Relaxed structures: I4/mcm Ir3Si(101) on Pnma GdAlO3(110)

2 cells of Ir3Si(101) on 1 of GdAlO3(110), with [010] along [001]; the film is strained by −0.2% and −4.5% in the plane and +2.7% along its normal. The learned potential PET-MAD placed the film on the substrate, for up to three pairs of terminations. DFT then relaxed up to 6 Å on each side of the interface, with the rest of the substrate held and the rest of the film rigid, and the same atoms of each slab alone.

The interface (18 Al, 18 Gd, 36 Ir, 54 O and 12 Si atoms), relaxed in r2SCAN+rVV10:
138
Lattice="5.2143 0 0 0 9.0917 0 0 0 46.08" pbc="T T F"
O 2.155 6.427 6.781
O 4.229 4.187 7.018
Gd 0.057 6.229 6.999
O 4.351 8.203 7.008
Al 2.818 7.651 7.874
Al 0.044 3.306 8.09
O 1.366 2.19 8.349
Gd 5.204 0.268 8.686
Gd 2.799 4.566 8.888
O 0.622 4.808 8.863
O 2.982 0.072 8.989
O 3.769 6.531 8.965
O 1.116 7.435 8.95
O 4.079 2.549 9.205
Al 2.533 1.658 9.885
Al 0.063 6.21 10.023
O 1.054 0.776 10.687
O 2.144 3.249 10.843
Gd 2.538 7.871 10.872
O 4.166 5 11.011
O 1.521 5.873 11.118
O 4.769 7.635 11.153
Gd 5.143 2.981 11.283
O 3.665 1.038 11.381
Al 5.194 0.097 12.107
Al 2.607 4.671 12.058
O 1.489 8.292 12.85
Gd 0.05 6.279 13.003
O 0.397 1.655 13.111
O 3.725 3.526 13.158
O 1.118 4.235 13.198
O 3.004 6.106 13.245
Gd 2.657 1.483 13.353
O 4.096 8.561 13.506
Al 0 3.115 14.252
Al 2.607 7.661 14.252
O 1.118 6.76 14.998
Gd 2.558 4.747 15.151
O 2.21 0.123 15.26
O 4.096 1.994 15.307
O 1.489 2.703 15.347
O 4.817 4.574 15.393
Gd 5.165 9.042 15.502
O 3.725 7.029 15.655
Al 2.607 1.583 16.401
Al 0 6.128 16.401
O 1.489 5.228 17.147
Gd 0.05 3.215 17.3
O 0.397 7.683 17.409
O 3.725 0.462 17.456
O 1.118 1.171 17.495
O 3.004 3.042 17.542
Gd 2.657 7.51 17.651
O 4.096 5.497 17.804
Al 0 0.051 18.55
Al 2.607 4.596 18.55
O 1.118 3.696 19.296
Gd 2.558 1.682 19.449
O 2.21 6.151 19.558
O 4.096 8.022 19.605
O 1.489 8.73 19.644
O 4.817 1.51 19.691
Gd 5.165 5.978 19.8
O 3.725 3.964 19.953
Al 0.009 3.062 20.711
Al 2.595 7.611 20.714
O 1.515 2.159 21.459
Gd 0.05 0.187 21.613
O 0.396 4.636 21.651
O 3.688 6.468 21.785
O 1.069 7.235 21.785
Gd 2.657 4.395 21.913
O 2.994 9.059 21.873
O 4.144 2.413 22.13
Al 5.197 6.057 22.795
Al 2.664 1.516 22.922
O 1.145 0.647 23.681
O 2.241 3.079 23.832
O 1.49 5.674 23.796
Gd 2.54 7.731 23.799
O 4.133 4.8 23.911
O 4.762 7.517 24.031
Gd 5.212 2.769 24.239
O 3.815 0.858 24.272
Al 2.468 4.57 24.839
Al 0.002 9.084 25.005
Gd 0.02 6.029 25.754
O 1.321 8.037 25.759
O 1.041 4.046 25.874
O 3.01 5.904 25.873
Si 1.459 8.401 27.445
Ir 0.143 1.272 27.541
Ir 2.858 5.951 27.924
Ir 1.084 3.846 28.015
Ir 3.767 8.464 28.075
Ir 2.734 1.789 28.231
Si 3.907 3.862 28.157
Ir 0.259 6.445 28.445
Ir 4.726 2.683 30.028
Ir 2.143 7.294 30.06
Si 3.566 0.656 30.231
Ir 1.171 0.677 30.326
Si 1.055 5.209 30.31
Ir 3.798 5.223 30.346
Ir 2.134 3.156 30.476
Ir 4.754 7.736 30.608
Ir 0.219 4.064 32.258
Ir 2.81 8.649 32.279
Si 1.332 2.006 32.476
Ir 3.748 2.036 32.536
Ir 1.14 6.567 32.542
Si 3.896 6.581 32.549
Ir 2.803 4.518 32.827
Ir 0.196 9.064 32.827
Ir 2.129 0.935 34.518
Ir 4.736 5.481 34.518
Ir 1.195 3.406 34.781
Si 3.65 3.407 34.79
Si 1.043 7.952 34.79
Ir 3.802 7.951 34.781
Ir 4.731 1.335 35.059
Ir 2.124 5.881 35.059
Ir 2.768 2.292 36.758
Ir 0.16 6.837 36.758
Ir 1.107 0.229 36.976
Ir 3.714 4.775 36.976
Si 3.886 0.229 37.073
Si 1.279 4.774 37.073
Ir 0.178 2.704 37.257
Ir 2.785 7.25 37.257
Ir 2.117 3.655 39.026
Ir 4.725 8.2 39.026
Ir 3.804 1.6 39.19
Ir 1.197 6.146 39.19
Si 0.949 1.605 39.32
Si 3.556 6.15 39.32
Ir 4.732 4.148 39.378
Ir 2.125 8.694 39.378

The strained slab of I4/mcm Ir3Si(101) alone (36 Ir and 12 Si atoms), relaxed in r2SCAN+rVV10:
48
Lattice="5.2143 0 0 0 9.0917 0 0 0 25.6" pbc="T T F"
Ir 0.296 1.237 7.019
Ir 2.904 5.783 7.019
Si 4.096 3.769 7.085
Si 1.489 8.315 7.085
Ir 1.248 3.772 7.26
Ir 3.856 8.318 7.26
Ir 2.889 1.709 7.446
Ir 0.282 6.255 7.446
Ir 4.793 2.634 9.16
Ir 2.186 7.18 9.16
Ir 1.241 0.569 9.436
Si 3.671 0.587 9.425
Si 1.063 5.133 9.425
Ir 3.848 5.115 9.436
Ir 2.194 3.069 9.695
Ir 4.801 7.614 9.695
Ir 0.251 4.015 11.397
Ir 2.858 8.561 11.397
Si 1.343 1.946 11.657
Ir 3.794 1.958 11.657
Ir 1.187 6.503 11.657
Si 3.95 6.492 11.657
Ir 2.851 4.442 11.956
Ir 0.243 8.988 11.956
Ir 2.176 0.859 13.648
Ir 4.784 5.405 13.648
Ir 1.243 3.33 13.911
Si 3.698 3.331 13.919
Si 1.091 7.877 13.919
Ir 3.85 7.875 13.911
Ir 4.779 1.259 14.188
Ir 2.172 5.805 14.188
Ir 2.816 2.216 15.887
Ir 0.208 6.761 15.887
Ir 1.155 0.153 16.105
Ir 3.762 4.699 16.105
Si 3.934 0.153 16.202
Si 1.327 4.698 16.202
Ir 0.226 2.628 16.386
Ir 2.833 7.174 16.386
Ir 2.165 3.579 18.155
Ir 4.772 8.124 18.155
Ir 3.852 1.524 18.319
Ir 1.245 6.07 18.319
Si 0.997 1.529 18.449
Si 3.604 6.074 18.449
Ir 4.78 4.072 18.507
Ir 2.173 8.618 18.507

The interface (18 Al, 18 Gd, 36 Ir, 54 O and 12 Si atoms), relaxed in r2SCAN+rVV10:
138
Lattice="5.2143 0 0 0 9.0917 0 0 0 46.08" pbc="T T F"
O 2.391 8.604 6.661
Gd 2.767 1.612 6.885
O 4.97 1.577 7.062
O 3.52 3.736 7.276
Al 5.059 3.148 8.057
Al 2.582 7.735 8.112
O 1.564 2.241 8.668
Gd 0.101 0.332 8.889
O 0.46 4.661 8.864
O 3.606 6.56 8.935
O 1.079 7.408 9.01
O 3.093 0.092 9.126
Gd 2.656 4.477 9.142
O 4.163 2.474 9.5
Al 5.199 6.157 9.919
Al 2.625 1.638 10.16
O 1.114 0.729 10.829
Gd 2.553 7.779 11.026
O 2.176 3.189 11.097
O 4.111 5.033 11.086
O 1.485 5.794 11.145
O 4.778 7.616 11.212
Gd 5.177 3.042 11.398
O 3.688 0.993 11.554
Al 5.198 0.088 12.222
Al 2.608 4.659 12.188
O 1.489 8.292 12.962
Gd 0.05 6.279 13.115
O 0.397 1.655 13.224
O 3.725 3.526 13.27
O 1.118 4.235 13.31
O 3.004 6.106 13.357
Gd 2.657 1.483 13.466
O 4.096 8.561 13.619
Al 0 3.115 14.365
Al 2.607 7.661 14.365
O 1.118 6.76 15.111
Gd 2.558 4.747 15.264
O 2.21 0.123 15.372
O 4.096 1.994 15.419
O 1.489 2.703 15.459
O 4.817 4.574 15.506
Gd 5.165 9.042 15.614
O 3.725 7.029 15.768
Al 2.607 1.583 16.513
Al 0 6.128 16.513
O 1.489 5.228 17.259
Gd 0.05 3.215 17.413
O 0.397 7.683 17.521
O 3.725 0.462 17.568
O 1.118 1.171 17.608
O 3.004 3.042 17.654
Gd 2.657 7.51 17.763
O 4.096 5.497 17.916
Al 0 0.051 18.662
Al 2.607 4.596 18.662
O 1.118 3.696 19.408
Gd 2.558 1.682 19.561
O 2.21 6.151 19.67
O 4.096 8.022 19.717
O 4.817 1.51 19.803
O 1.489 8.73 19.756
Gd 5.165 5.978 19.912
O 3.725 3.964 20.065
Al 5.213 3.077 20.809
Al 2.615 7.602 20.793
O 1.482 2.192 21.564
Gd 0.047 0.106 21.694
O 0.393 4.609 21.873
O 3.752 6.513 21.853
O 1.156 7.174 21.916
O 3.003 9.091 21.864
Gd 2.661 4.489 22.11
O 4.073 2.463 22.218
Al 2.621 1.52 22.869
Al 0.04 6.091 23.078
O 1.198 0.638 23.64
Gd 2.605 7.68 23.794
O 4.062 5.02 23.983
O 4.833 7.611 24.014
O 2.202 3.072 24.108
O 1.573 5.625 24.092
O 3.761 0.801 24.228
Gd 5.147 3.015 24.15
Al 0.083 9.069 24.912
Al 2.764 4.794 25.242
O 1.567 8.34 25.78
O 0.265 1.491 25.913
Gd 2.502 1.529 25.925
O 3.862 3.493 26.018
Si 1.544 7.885 27.436
Si 4.128 3.491 27.727
Ir 2.744 5.869 27.75
Ir 0.041 1.371 28.016
Ir 4.413 7.845 28.112
Ir 1.796 3.353 28.299
Ir 0.169 5.405 28.328
Ir 2.674 0.733 28.524
Ir 3.429 4.505 30.09
Ir 0.74 8.989 30.108
Si 4.572 6.566 30.292
Si 1.837 1.985 30.415
Ir 4.322 1.992 30.456
Ir 1.755 6.522 30.473
Ir 0.748 4.081 30.672
Ir 3.348 8.566 30.7
Ir 2.689 3.145 32.365
Ir 0.08 7.676 32.379
Ir 1.762 0.646 32.638
Si 4.213 0.659 32.62
Si 1.601 5.206 32.629
Ir 4.371 5.187 32.631
Ir 0.103 2.701 32.934
Ir 2.71 7.247 32.934
Ir 3.384 1.739 34.626
Ir 0.777 6.285 34.626
Ir 1.711 3.814 34.889
Si 4.47 3.813 34.898
Si 1.863 8.359 34.898
Ir 4.318 8.36 34.889
Ir 0.782 1.339 35.166
Ir 3.389 5.885 35.166
Ir 2.745 0.382 36.865
Ir 0.138 4.928 36.865
Ir 4.406 2.445 37.084
Ir 1.798 6.991 37.084
Si 1.626 2.445 37.18
Si 4.234 6.991 37.18
Ir 2.727 4.516 37.364
Ir 0.12 9.062 37.364
Ir 0.788 3.565 39.133
Ir 3.395 8.111 39.133
Ir 1.708 1.074 39.297
Ir 4.316 5.62 39.297
Si 4.564 1.069 39.428
Si 1.956 5.615 39.428
Ir 3.388 3.071 39.485
Ir 0.78 7.617 39.485
